Relaxed structures: F-43m HoNiSb(110) on P63/mmc MoTe2(0001)

4 cells of HoNiSb(110) on 10 of MoTe2(0001), with [001] along [1-100]; the film is strained by −0.1% and −2.1% in the plane and +0.8% along its normal. The learned potential PET-MAD placed the film on the substrate, for up to three pairs of terminations. DFT then relaxed up to 6 Å on each side of the interface, with the rest of the substrate held and the rest of the film rigid, and the same atoms of each slab alone.

The interface (40 Ho, 40 Mo, 40 Ni, 40 Sb and 80 Te atoms), relaxed in r2SCAN+rVV10:
240
Lattice="0 6.1415 0 -17.7291 0 0 0 0 61.44" pbc="T T F"
Te -15.961 1.024 6.781
Te -12.415 1.024 6.781
Te -8.87 1.024 6.781
Te -5.324 1.024 6.781
Te -1.778 1.024 6.781
Te -14.188 4.094 6.781
Te -10.642 4.094 6.781
Te -7.097 4.094 6.781
Te -3.551 4.094 6.781
Te -0.005 4.094 6.781
Mo -14.19 2.048 8.57
Mo -10.644 2.048 8.57
Mo -7.099 2.048 8.57
Mo -3.553 2.048 8.57
Mo -0.007 2.048 8.57
Mo -15.963 5.119 8.57
Mo -12.417 5.119 8.57
Mo -8.871 5.119 8.57
Mo -5.326 5.119 8.57
Mo -1.78 5.119 8.57
Te -15.962 1.024 10.364
Te -12.416 1.024 10.364
Te -8.87 1.024 10.364
Te -5.325 1.024 10.364
Te -1.779 1.024 10.364
Te -14.189 4.094 10.364
Te -10.643 4.094 10.364
Te -7.098 4.094 10.364
Te -3.552 4.094 10.364
Te -0.006 4.094 10.364
Te -14.183 2.047 13.842
Te -10.637 2.047 13.842
Te -7.092 2.047 13.842
Te -3.546 2.047 13.842
Te 0 2.047 13.842
Te -15.956 5.118 13.842
Te -12.41 5.118 13.842
Te -8.865 5.118 13.842
Te -5.319 5.118 13.842
Te -1.773 5.118 13.842
Mo -15.956 1.024 15.637
Mo -12.41 1.024 15.637
Mo -8.865 1.024 15.637
Mo -5.319 1.024 15.637
Mo -1.773 1.024 15.637
Mo -14.183 4.094 15.637
Mo -10.637 4.094 15.637
Mo -7.092 4.094 15.637
Mo -3.546 4.094 15.637
Mo 0 4.094 15.637
Te -14.183 2.047 17.433
Te -10.637 2.047 17.433
Te -7.092 2.047 17.433
Te -3.546 2.047 17.433
Te 0 2.047 17.433
Te -15.956 5.118 17.433
Te -12.41 5.118 17.433
Te -8.865 5.118 17.433
Te -5.319 5.118 17.433
Te -1.773 5.118 17.433
Te -15.956 1.024 20.962
Te -12.41 1.024 20.962
Te -8.865 1.024 20.962
Te -5.319 1.024 20.962
Te -1.773 1.024 20.962
Te -14.183 4.094 20.962
Te -10.637 4.094 20.962
Te -7.092 4.094 20.962
Te -3.546 4.094 20.962
Te 0 4.094 20.962
Mo -14.183 2.047 22.757
Mo -10.637 2.047 22.757
Mo -7.092 2.047 22.757
Mo -3.546 2.047 22.757
Mo 0 2.047 22.757
Mo -15.956 5.118 22.757
Mo -12.41 5.118 22.757
Mo -8.865 5.118 22.757
Mo -5.319 5.118 22.757
Mo -1.773 5.118 22.757
Te -15.956 1.024 24.552
Te -12.41 1.024 24.552
Te -8.865 1.024 24.552
Te -5.319 1.024 24.552
Te -1.773 1.024 24.552
Te -14.183 4.094 24.552
Te -10.637 4.094 24.552
Te -7.092 4.094 24.552
Te -3.546 4.094 24.552
Te 0 4.094 24.552
Te -5.31 5.097 27.913
Te -17.675 2.111 28.042
Te -10.673 2.111 28.042
Te -7.118 2.083 27.97
Te -3.502 2.083 27.97
Te -8.91 5.12 28.029
Te -1.71 5.12 28.029
Te -14.173 2.078 28.094
Te -15.905 5.183 28.258
Te -12.442 5.183 28.258
Mo -5.31 0.981 29.675
Mo -8.891 1.053 29.77
Mo -1.727 1.054 29.77
Mo -7.053 4.152 29.783
Mo -3.567 4.152 29.783
Mo -10.558 4.054 29.927
Mo -0.061 4.054 29.926
Mo -15.963 1.246 29.959
Mo -12.384 1.245 29.96
Mo -14.173 3.947 30.008
Te -7.018 2.031 31.465
Te -3.601 2.031 31.465
Te -15.972 5.189 31.611
Te -12.375 5.189 31.611
Te -8.787 5.193 31.606
Te -5.31 5.178 31.602
Te -1.831 5.193 31.605
Te -10.439 2.05 31.795
Te -0.178 2.049 31.796
Te -14.173 2.021 31.913
Ho -16.348 0.463 34.304
Ho -11.998 0.464 34.304
Ho -7.559 0.492 34.288
Ho -3.057 0.491 34.287
Ni -9.804 2.13 34.344
Ni -0.814 2.13 34.346
Ni -14.173 2.107 34.42
Sb -7.521 3.571 34.541
Sb -3.096 3.57 34.541
Ni -5.309 2.15 34.592
Sb -16.361 3.546 34.637
Sb -11.984 3.546 34.637
Sb -5.308 0.547 36.582
Sb -14.173 0.588 36.609
Sb -9.753 0.579 36.567
Sb -0.863 0.579 36.568
Ni -7.532 5.241 36.64
Ni -3.084 5.241 36.639
Ho -9.732 3.648 36.656
Ho -5.308 3.64 36.677
Ho -0.884 3.648 36.656
Ho -14.173 3.669 36.715
Ni -16.39 5.246 36.679
Ni -11.955 5.246 36.679
Ho -7.525 0.615 38.846
Ho -3.09 0.615 38.846
Ho -16.393 0.623 38.862
Ho -11.952 0.623 38.862
Ni -14.172 2.133 38.888
Ni -9.739 2.137 38.871
Ni -5.308 2.127 38.885
Ni -0.876 2.137 38.871
Sb -16.398 3.692 38.894
Sb -11.946 3.693 38.894
Sb -7.527 3.687 38.887
Sb -3.088 3.687 38.887
Sb -14.172 0.61 41.093
Sb -9.74 0.61 41.093
Sb -5.308 0.61 41.093
Sb -0.875 0.61 41.093
Ho -14.172 3.679 41.093
Ho -9.74 3.679 41.093
Ho -5.308 3.679 41.093
Ho -0.875 3.679 41.093
Ni -16.388 5.216 41.093
Ni -11.956 5.216 41.093
Ni -7.524 5.216 41.093
Ni -3.092 5.216 41.093
Ho -16.388 0.608 43.327
Ho -11.956 0.608 43.327
Ho -7.524 0.608 43.327
Ho -3.092 0.608 43.327
Ni -14.172 2.146 43.327
Ni -9.74 2.146 43.327
Ni -5.308 2.146 43.327
Ni -0.875 2.146 43.327
Sb -16.388 3.681 43.327
Sb -11.956 3.681 43.327
Sb -7.524 3.681 43.327
Sb -3.091 3.681 43.327
Sb -14.172 0.61 45.562
Sb -9.74 0.61 45.562
Sb -5.308 0.61 45.562
Sb -0.875 0.61 45.562
Ho -14.172 3.679 45.562
Ho -9.74 3.679 45.562
Ho -5.308 3.679 45.562
Ho -0.875 3.679 45.562
Ni -16.388 5.216 45.562
Ni -11.956 5.216 45.562
Ni -7.524 5.216 45.562
Ni -3.092 5.216 45.562
Ho -16.388 0.608 47.796
Ho -11.956 0.608 47.796
Ho -7.524 0.608 47.796
Ho -3.092 0.608 47.796
Ni -14.172 2.146 47.796
Ni -9.74 2.146 47.796
Ni -5.308 2.146 47.796
Ni -0.875 2.146 47.796
Sb -16.388 3.681 47.796
Sb -11.956 3.681 47.796
Sb -7.524 3.681 47.796
Sb -3.091 3.681 47.796
Sb -14.172 0.61 50.031
Sb -9.74 0.61 50.031
Sb -5.308 0.61 50.031
Sb -0.875 0.61 50.031
Ho -14.172 3.679 50.031
Ho -9.74 3.679 50.031
Ho -5.308 3.679 50.031
Ho -0.875 3.679 50.031
Ni -16.388 5.216 50.031
Ni -11.956 5.216 50.031
Ni -7.524 5.216 50.031
Ni -3.092 5.216 50.031
Ho -16.388 0.607 52.275
Ho -11.956 0.607 52.275
Ho -7.524 0.607 52.275
Ho -3.091 0.607 52.275
Ni -14.173 2.172 52.28
Ni -9.74 2.172 52.28
Ni -5.308 2.172 52.28
Ni -0.876 2.172 52.28
Sb -16.39 3.67 52.3
Sb -11.958 3.67 52.3
Sb -7.526 3.67 52.3
Sb -3.094 3.67 52.3
Ni -16.392 5.296 54.368
Ni -11.959 5.296 54.368
Ni -7.527 5.296 54.368
Ni -3.095 5.296 54.368
Sb -14.173 0.558 54.611
Sb -9.74 0.558 54.611
Sb -5.308 0.558 54.611
Sb -0.876 0.558 54.611
Ho -14.175 3.631 54.555
Ho -9.743 3.631 54.555
Ho -5.311 3.631 54.555
Ho -0.878 3.631 54.555

The strained slab of F-43m HoNiSb(110) alone (40 Ho, 40 Ni and 40 Sb atoms), relaxed in r2SCAN+rVV10:
120
Lattice="0 6.1415 0 -17.7291 0 0 0 0 33.6" pbc="T T F"
Sb -16.384 3.686 6.671
Sb -11.952 3.686 6.671
Sb -7.52 3.686 6.671
Sb -3.087 3.686 6.671
Ho -16.384 0.618 6.798
Ho -11.952 0.617 6.798
Ho -7.52 0.618 6.798
Ho -3.087 0.617 6.798
Ni -14.168 2.199 6.967
Ni -9.736 2.199 6.967
Ni -5.303 2.199 6.967
Ni -0.871 2.199 6.967
Sb -14.168 0.604 8.991
Sb -9.736 0.604 8.991
Sb -5.303 0.604 8.991
Sb -0.871 0.604 8.991
Ho -14.168 3.687 8.987
Ho -9.736 3.687 8.987
Ho -5.303 3.687 8.987
Ho -0.871 3.687 8.987
Ni -16.384 5.289 9.005
Ni -11.952 5.289 9.005
Ni -7.52 5.289 9.005
Ni -3.087 5.289 9.005
Ho -16.384 0.631 11.225
Ho -11.952 0.631 11.225
Ho -7.519 0.631 11.225
Ho -3.087 0.63 11.225
Ni -14.168 2.157 11.235
Ni -9.736 2.157 11.235
Ni -5.303 2.157 11.235
Ni -0.871 2.157 11.235
Sb -16.384 3.7 11.227
Sb -11.952 3.7 11.227
Sb -7.52 3.7 11.227
Sb -3.087 3.7 11.227
Sb -14.168 0.624 13.452
Sb -9.735 0.624 13.452
Sb -5.303 0.624 13.452
Sb -0.871 0.624 13.452
Ho -14.168 3.693 13.452
Ho -9.736 3.693 13.452
Ho -5.303 3.693 13.452
Ho -0.871 3.693 13.452
Ni -16.384 5.231 13.452
Ni -11.952 5.231 13.452
Ni -7.519 5.231 13.452
Ni -3.087 5.231 13.452
Ho -16.384 0.622 15.686
Ho -11.952 0.622 15.686
Ho -7.519 0.622 15.686
Ho -3.087 0.622 15.686
Ni -14.168 2.16 15.686
Ni -9.736 2.16 15.686
Ni -5.303 2.16 15.686
Ni -0.871 2.16 15.686
Sb -16.384 3.695 15.686
Sb -11.952 3.695 15.686
Sb -7.519 3.695 15.686
Sb -3.087 3.695 15.686
Sb -14.168 0.624 17.921
Sb -9.735 0.624 17.921
Sb -5.303 0.624 17.921
Sb -0.871 0.624 17.921
Ho -14.168 3.693 17.921
Ho -9.736 3.693 17.921
Ho -5.303 3.693 17.921
Ho -0.871 3.693 17.921
Ni -16.384 5.231 17.921
Ni -11.952 5.231 17.921
Ni -7.519 5.231 17.921
Ni -3.087 5.231 17.921
Ho -16.384 0.622 20.155
Ho -11.952 0.622 20.155
Ho -7.519 0.622 20.155
Ho -3.087 0.622 20.155
Ni -14.168 2.16 20.155
Ni -9.736 2.16 20.155
Ni -5.303 2.16 20.155
Ni -0.871 2.16 20.155
Sb -16.384 3.695 20.155
Sb -11.952 3.695 20.155
Sb -7.519 3.695 20.155
Sb -3.087 3.695 20.155
Sb -14.168 0.624 22.39
Sb -9.735 0.624 22.39
Sb -5.303 0.624 22.39
Sb -0.871 0.624 22.39
Ho -14.168 3.693 22.39
Ho -9.736 3.693 22.39
Ho -5.303 3.693 22.39
Ho -0.871 3.693 22.39
Ni -16.384 5.231 22.39
Ni -11.952 5.231 22.39
Ni -7.519 5.231 22.39
Ni -3.087 5.231 22.39
Ho -16.384 0.622 24.634
Ho -11.952 0.622 24.634
Ho -7.519 0.622 24.634
Ho -3.087 0.622 24.634
Ni -14.168 2.186 24.639
Ni -9.736 2.186 24.639
Ni -5.304 2.186 24.639
Ni -0.871 2.186 24.639
Sb -16.386 3.684 24.659
Sb -11.954 3.684 24.659
Sb -7.521 3.684 24.659
Sb -3.089 3.684 24.659
Ni -16.387 5.311 26.727
Ni -11.955 5.311 26.727
Ni -7.523 5.311 26.727
Ni -3.091 5.311 26.727
Ho -14.171 3.645 26.914
Ho -9.739 3.645 26.914
Ho -5.306 3.645 26.914
Ho -0.874 3.645 26.914
Sb -14.168 0.572 26.969
Sb -9.736 0.572 26.969
Sb -5.303 0.572 26.969
Sb -0.871 0.572 26.969
